Relaxed structures: SbI3 on antimonene

In the stack, the two sheets are strained by up to about 3% to share a cell.

The stack (I24Sb34), relaxed in r2SCAN+rVV10:
58
Lattice="14.7802 0 0 -7.3901 12.8 0 0 0 23.0008" pbc="T T F"
Sb 10.795 0.982 7.018
Sb 6.822 1.976 7.012
Sb 2.851 2.956 7.013
Sb -1.135 3.918 6.996
Sb 9.664 4.914 7.012
Sb 5.7 5.912 7.006
Sb 1.712 6.89 6.98
Sb -2.287 7.869 6.985
Sb 8.529 8.861 7.024
Sb 4.555 9.856 7.003
Sb 0.556 10.845 6.99
Sb -3.423 11.823 7.009
Sb -7.389 12.798 7.011
Sb 8.516 0.328 8.637
Sb 4.553 1.315 8.64
Sb 0.578 2.295 8.633
Sb 11.376 3.279 8.636
Sb 7.393 4.269 8.644
Sb 3.42 5.267 8.619
Sb -0.567 6.229 8.594
Sb 10.238 7.208 8.634
Sb 6.246 8.21 8.637
Sb 2.263 9.194 8.599
Sb -1.715 10.165 8.609
Sb -5.688 11.162 8.645
Sb 5.117 12.148 8.64
I 2.813 0.165 12.418
I 10.21 0.17 12.418
I -0.956 2.345 12.417
I 6.443 2.34 12.414
I 2.742 4.389 12.427
I 10.13 4.404 12.419
I 6.517 6.562 12.416
I -4.634 8.748 12.418
I 6.45 10.794 12.412
I -0.885 6.584 12.466
I 2.765 8.727 12.468
I -0.922 10.812 12.46
Sb 4.008 2.3 14.222
Sb 11.398 2.302 14.221
Sb 0.312 4.431 14.237
Sb 7.703 4.435 14.218
Sb 0.307 8.705 14.244
Sb 7.698 8.706 14.217
Sb -3.39 10.838 14.222
Sb 4.005 10.84 14.226
I 5.194 0.172 16.014
I 12.587 0.178 16.011
I 1.561 2.337 16.013
I 8.952 2.338 16.013
I -2.137 4.399 16.015
I 5.252 4.397 16.01
I 1.5 6.561 16.019
I 8.888 6.57 16.009
I -2.136 8.742 16.016
I 5.264 8.74 16.011
I -5.828 10.799 16.008
I 1.574 10.808 16.019
